Relaxed surfaces of SrRu2O6 (P-31m)

Miller indices refer to the conventional cell with roughly a = 5.2 Å, c = 5.2 Å. A slab's termination, or an adsorbate's site, needn't be the most stable one. Unless it was free, the lattice is the bulk crystal's, which may come from another functional.

A (20-23) slab (48 O, 16 Ru and 8 Sr atoms), relaxed in r2SCAN:
72
Lattice="5.2158 0 0 2.6079 17.1486 0 0 0 26.0368" pbc="T T F"
O 4.741 8.041 7.562
O 3.78 13.249 7.749
O 5.619 4.902 7.979
O 5.047 15.871 7.967
O 6.305 12.767 8.108
Sr 5.125 10.478 8.245
Ru 5.58 6.74 8.381
Ru 5.245 14.269 8.536
O 1.962 7.194 8.852
O 3.501 3.238 9.009
O 3.107 11.165 9.322
Ru 2.665 13.112 9.258
O 7.048 14.8 9.374
O 0.871 2.336 9.611
Ru 5.101 4.046 9.646
Sr 7.82 17.142 9.676
O 4.637 5.949 9.83
O 4.316 13.85 10.096
O 6.024 9.934 10.39
Ru 2.511 2.793 10.565
O 3.166 0.906 10.7
O 1.524 4.431 10.698
O 7.06 12.528 10.956
Ru 2.452 10.721 11.102
Sr 2.634 6.595 11.155
O 3.442 9.027 11.164
O 4.118 3.615 11.31
O 3.577 16.719 11.852
Ru 5.068 9.546 12.052
O 4.052 11.213 12.089
O 5.854 7.775 12.182
O 1.925 2.223 12.375
Ru 2.603 0.426 12.512
Sr 5.251 13.492 12.498
O 6.199 15.872 12.571
O 6.65 10.452 12.72
O 3.772 6.333 13.302
O 4.226 0.917 13.456
Sr 5.169 3.298 13.525
Ru 2.606 16.363 13.514
O 3.283 14.566 13.65
O 4.567 9.012 13.838
O 1.154 5.575 13.932
Ru 5.353 7.241 13.969
O 1.632 0.069 14.174
O 6.304 13.173 14.714
Ru 2.753 6.067 14.92
O 1.765 7.762 14.855
Sr 2.573 10.192 14.868
O 3.356 4.259 15.07
O 3.682 12.356 15.325
O 7.258 15.882 15.326
Ru 2.694 13.994 15.459
O 4.398 6.854 15.631
O 0.878 2.943 15.929
O 5.785 10.837 16.192
Sr 5.213 16.791 16.348
Ru 5.321 12.74 16.377
O 4.335 14.449 16.414
O 3.362 1.991 16.654
O 2.095 5.627 16.699
Ru 2.529 3.68 16.767
O 6.92 13.548 17.015
O 3.245 9.59 17.171
Ru 5.165 2.525 17.489
Ru 4.843 10.045 17.642
Sr 5.292 6.308 17.78
O 4.103 4.025 17.921
O 4.802 11.883 18.044
O 0.147 0.925 18.061
O 1.412 3.551 18.275
O 5.682 8.744 18.462

A (20-21) slab (36 O, 12 Ru and 6 Sr atoms, net moment 2 μB), relaxed in r2SCAN:
54
Lattice="5.2158 0 0 2.6079 11.439 0 0 0 27.6756" pbc="T T F"
O 3.27 8.503 7.248
O 6.18 6.553 7.493
O 2.396 3.142 7.939
Ru 2.297 7.466 8.146
O 0.917 0.801 8.839
Sr 5.172 4.651 8.796
Ru 2.471 1.902 9.137
O 3.278 6.231 9.199
O 3.493 0.371 9.619
O 4.191 2.73 9.847
O 1.89 8.117 9.888
Ru 5.121 1.168 10.375
O 1.518 2.311 10.668
O 6.198 5.555 10.807
Sr 5.306 9.671 10.849
Ru 2.616 6.641 11.016
O 3.206 11.015 11.339
O 4.247 7.558 11.594
O 3.601 5.192 11.826
O 4.507 1.477 12.217
Ru 5.225 6.078 12.411
O 6.833 7.153 12.597
Sr 2.652 3.076 12.815
O 6.252 10.343 12.984
Ru 2.646 11.432 13.157
O 5.845 4.522 13.404
O 1.662 0.899 13.705
O 3.664 9.977 13.972
O 4.595 6.468 14.211
Ru 5.256 10.894 14.572
O 4.286 0.491 14.777
Sr 2.586 7.882 14.814
O 3.582 3.849 14.995
Ru 5.198 4.899 15.206
O 5.928 9.384 15.581
O 1.591 5.794 15.825
O 0.95 3.407 15.992
O 4.638 11.361 16.351
Ru 2.583 4.317 16.587
O 4.212 5.405 16.804
Sr 5.202 1.275 16.885
O 3.643 8.722 17.012
Ru 5.313 9.822 17.374
O 3.307 2.806 17.67
O 6.89 10.651 17.994
O 6.212 8.3 18.169
O 1.911 4.653 18.418
Ru 2.747 9.024 18.605
Sr 5.168 6.213 18.891
O 4.227 10.167 18.913
Ru 2.859 3.368 19.425
O 3.174 7.576 19.567
O 1.841 2.275 20.209
O 4.193 4.209 20.152

A (10-10) slab (36 O, 12 Ru and 6 Sr atoms), relaxed in r2SCAN:
54
Lattice="5.2158 0 0 0 10.5094 0 0 0 27.8575" pbc="T T F"
O 0.866 3.188 6.764
O 0.86 8.426 6.752
O 3.711 1.435 7.559
O 3.705 6.678 7.552
Ru 5.053 2.482 7.897
Ru 5.046 7.726 7.888
O 0.765 1.67 9.332
O 4.613 3.688 9.295
O 0.757 6.917 9.325
O 4.607 8.935 9.283
Sr 2.719 0.093 9.501
Sr 2.71 5.342 9.493
Ru 0.101 2.708 10.887
Ru 0.095 7.958 10.878
O 3.683 1.634 11.094
O 1.725 3.779 11.077
O 3.677 6.885 11.086
O 1.72 9.029 11.067
O 4.313 9.033 12.14
O 1.092 1.659 12.17
O 4.319 3.778 12.153
O 1.086 6.914 12.165
Ru 2.708 2.719 12.377
Ru 2.703 7.972 12.368
Sr 0.088 0.083 13.876
O 3.342 1.672 13.884
O 2.076 3.775 13.884
Sr 0.088 5.338 13.883
O 3.342 6.927 13.875
O 2.076 9.03 13.876
Ru 2.703 2.717 15.391
Ru 2.708 7.974 15.382
O 1.086 1.659 15.594
O 4.314 3.778 15.617
O 1.092 6.914 15.589
O 4.319 9.033 15.607
O 3.677 1.63 16.674
O 1.72 3.775 16.691
O 3.683 6.887 16.665
O 1.725 9.032 16.683
Ru 0.096 2.703 16.881
Ru 0.101 7.961 16.873
Sr 2.711 0.087 18.267
Sr 2.718 5.347 18.259
O 0.759 1.664 18.434
O 0.764 6.923 18.428
O 4.608 3.682 18.474
O 4.613 8.941 18.465
Ru 5.047 2.473 19.871
Ru 5.052 7.734 19.863
O 3.705 1.424 20.206
O 3.71 6.686 20.2
O 0.859 3.172 21.008
O 0.865 8.438 20.997

A (11-20) slab (48 O, 16 Ru and 8 Sr atoms), relaxed in r2SCAN with the first 28 atoms held:
72
Lattice="9.034 0 0 0 10.5094 0 0 0 25.2002" pbc="T T F"
O 0 3.679 10.665
O 0 8.934 10.665
Sr 4.517 0 11.296
Ru 1.506 2.627 11.296
Ru 7.528 2.627 11.296
Sr 4.517 5.255 11.296
Ru 1.506 7.882 11.296
Ru 7.528 7.882 11.296
O 0 1.576 11.927
O 0 6.83 11.927
O 2.805 1.576 12.284
O 6.229 1.576 12.284
O 2.805 6.83 12.284
O 6.229 6.83 12.284
O 1.712 3.679 12.916
O 7.322 3.679 12.916
O 1.712 8.934 12.916
O 7.322 8.934 12.916
O 4.517 3.679 13.273
O 4.517 8.934 13.273
Sr 0 0 13.904
Ru 3.011 2.627 13.904
Ru 6.023 2.627 13.904
Sr 0 5.255 13.904
Ru 3.011 7.882 13.904
Ru 6.023 7.882 13.904
O 4.517 1.576 14.535
O 4.517 6.83 14.535
O 1.79 3.743 7.663
O 7.244 3.743 7.663
O 1.79 8.997 7.663
O 7.244 8.998 7.663
O 4.517 2.056 8.422
O 4.517 7.311 8.422
Ru 3.036 3.205 8.723
Ru 5.998 3.205 8.723
O 4.517 4.44 8.662
Ru 3.036 8.46 8.723
Ru 5.998 8.46 8.723
O 4.517 9.695 8.662
Sr 0 0.128 8.932
Sr 0 5.383 8.932
O 1.803 1.725 9.628
O 7.232 1.725 9.627
O 1.802 6.98 9.627
O 7.231 6.979 9.628
O 2.742 3.867 10.434
O 6.292 3.867 10.434
O 2.742 9.121 10.434
O 6.292 9.122 10.434
O 1.775 1.388 14.766
O 7.259 1.388 14.766
O 1.775 6.643 14.766
O 7.259 6.643 14.766
O 2.715 3.53 15.573
O 6.32 3.53 15.572
O 2.714 8.785 15.572
O 6.319 8.785 15.573
Sr 4.517 5.127 16.269
Sr 4.517 10.382 16.269
O 0 0.815 16.538
Ru 1.481 2.049 16.477
Ru 7.553 2.049 16.477
O 0 6.069 16.538
Ru 1.481 7.304 16.477
Ru 7.553 7.304 16.477
O 0 3.199 16.778
O 0 8.454 16.778
O 2.727 1.512 17.538
O 6.307 1.512 17.538
O 2.727 6.767 17.538
O 6.307 6.767 17.538

A (11-21) slab (60 O, 20 Ru and 10 Sr atoms), relaxed in r2SCAN:
90
Lattice="9.034 0 0 0 11.7325 0 0 0 27.08" pbc="T T F"
O 2.555 2.409 8.173
O 6.474 2.403 8.171
O 4.515 6.411 8.341
O 1.744 8.183 8.253
O 7.286 8.182 8.251
O 0 0.256 8.408
Sr 0.001 4.779 8.381
Ru 1.494 1.317 8.991
Ru 7.538 1.316 8.991
O 9.032 2.625 9.08
Ru 3.052 7.407 9.052
Ru 5.979 7.404 9.052
O 2.01 5.633 9.313
O 7.025 5.632 9.312
O 2.574 11.433 9.321
O 6.461 11.43 9.321
O 4.516 8.58 9.388
Sr 9.031 9.522 9.843
Sr 4.515 3.474 9.955
O 1.724 1.43 10.823
O 7.308 1.43 10.823
O -0.001 7.08 10.894
O 2.813 7.344 10.9
O 6.22 7.344 10.899
O 4.517 1.19 10.959
O -0.001 4.65 11.105
Ru 3.006 11.663 11.138
Ru 6.027 11.663 11.138
Ru 1.528 5.88 11.162
Ru 7.505 5.879 11.162
O 4.516 10.505 11.33
O 2.854 4.514 11.611
O 6.178 4.515 11.61
O 1.646 10.353 11.604
O 7.386 10.353 11.605
Sr 9.033 2.421 12.374
Sr 4.517 8.31 12.495
O 2.799 0.224 13.093
O 6.234 0.224 13.093
O 1.666 6.072 13.098
O 7.366 6.072 13.097
O -0.001 0.112 13.403
O 4.516 5.966 13.444
Ru 3.011 4.742 13.54
Ru 6.021 4.742 13.54
Ru 1.496 10.608 13.54
Ru 7.537 10.608 13.54
O 4.516 3.517 13.636
O -0.001 9.372 13.677
O 1.666 3.411 13.982
O 7.366 3.411 13.983
O 2.799 9.259 13.987
O 6.234 9.259 13.987
Sr 4.517 1.173 14.585
Sr 9.033 7.062 14.706
O 2.854 4.969 15.469
O 6.178 4.969 15.47
O 1.646 10.862 15.476
O 7.386 10.863 15.475
O 4.516 10.711 15.75
Ru 1.528 3.603 15.918
Ru 7.505 3.605 15.918
Ru 3.006 9.553 15.942
Ru 6.027 9.553 15.942
O -0.001 4.833 15.975
O 4.517 8.293 16.121
O 2.813 2.139 16.18
O 6.22 2.14 16.181
O -0.001 2.403 16.186
O 1.724 8.053 16.257
O 7.308 8.054 16.257
Sr 4.515 6.009 17.125
Sr 9.031 11.694 17.237
O 4.516 0.903 17.692
O 2.01 3.85 17.767
O 7.025 3.851 17.768
O 2.574 9.782 17.759
O 6.461 9.786 17.759
Ru 3.052 2.077 18.028
Ru 5.979 2.08 18.028
O 9.032 6.859 18
Ru 1.494 8.166 18.089
Ru 7.538 8.168 18.089
O 4.515 3.072 18.74
Sr 0.001 4.704 18.699
O 0 9.227 18.672
O 1.744 1.3 18.827
O 7.286 1.301 18.829
O 2.555 7.075 18.907
O 6.474 7.08 18.909

A (22-41) slab (60 O, 20 Ru and 10 Sr atoms, net moment 0.9 μB), relaxed in r2SCAN with the first 31 atoms held:
90
Lattice="9.034 0 0 4.517 10.8282 0 0 0 28.2018" pbc="T T F"
O 9.034 8.195 11.843
Ru 7.528 7.022 12.203
Ru 10.54 7.022 12.203
O 9.034 5.849 12.562
O 1.712 2.553 12.762
O 7.322 2.553 12.762
Sr 4.517 9.572 12.835
O 2.805 5.763 12.908
O 6.229 5.763 12.908
O 4.517 2.467 13.109
Ru 3.011 1.294 13.468
Ru 6.023 1.294 13.468
O 4.517 0.121 13.828
O 7.322 7.653 14.028
O 10.746 7.653 14.028
Sr 9.034 3.844 14.101
O 1.712 0.035 14.174
O 7.322 0.035 14.174
O 4.517 7.567 14.374
Ru 3.011 6.394 14.734
Ru 6.023 6.394 14.734
O 4.517 5.221 15.093
O 2.805 1.924 15.293
O 6.229 1.924 15.293
O 7.322 5.135 15.44
O 10.746 5.135 15.44
Sr 9.034 8.944 15.366
O 9.034 1.839 15.64
Ru 1.506 0.666 15.999
Ru 7.528 0.666 15.999
O 4.517 10.321 16.359
O 1.745 3.698 7.657
O 7.288 3.698 7.655
O 4.516 1.921 8.013
Sr 9.031 0.327 8.39
Ru 3.049 3.012 8.563
Ru 5.986 3.009 8.562
O 4.517 4.241 8.704
O 7.139 8.734 8.713
O 10.934 8.732 8.707
O 1.987 1.324 9.132
O 7.042 1.322 9.13
Sr 9.03 5.08 9.284
O 4.517 6.787 9.376
O 4.517 9.193 9.545
Ru 6.013 7.908 9.742
Ru 12.056 7.906 9.741
Sr 9.04 10.188 10.261
O 2.786 3.301 10.378
O 6.256 3.306 10.374
O 7.253 6.428 10.366
O 10.81 6.43 10.364
O 9.04 3.022 10.483
Ru 1.534 1.889 10.935
Ru 7.502 1.892 10.935
O 9.038 0.689 11.149
O 6.229 8.361 11.515
O 11.836 8.364 11.514
O 2.868 0.654 11.628
O 6.169 0.654 11.632
Sr 4.519 4.585 11.565
O 11.916 7.026 16.543
O 6.14 7.029 16.561
O 7.303 10.144 16.619
O 10.768 10.142 16.623
Sr 4.492 3.16 16.683
O 9.018 6.97 16.894
Ru 10.564 5.85 17.291
Ru 7.521 5.864 17.265
O 1.843 1.266 17.795
O 7.198 1.267 17.797
O 9.012 4.777 17.813
O 6.39 4.36 17.906
O 2.583 4.337 17.974
Sr 4.483 8.241 18.139
O 9.032 9.275 18.35
Ru 7.555 10.485 18.431
Ru 10.504 10.496 18.431
Sr 9.04 2.544 18.613
O 4.511 0.79 18.871
O 6.88 6.453 19.022
O 11.33 6.496 18.99
O 4.519 3.74 19.382
O 6.277 9.851 19.392
O 11.774 9.86 19.402
Ru 3.043 4.908 19.707
Ru 6.041 4.872 19.669
O 4.57 6.018 20.111
O 7.06 4.164 20.786
O 2.049 4.297 20.899
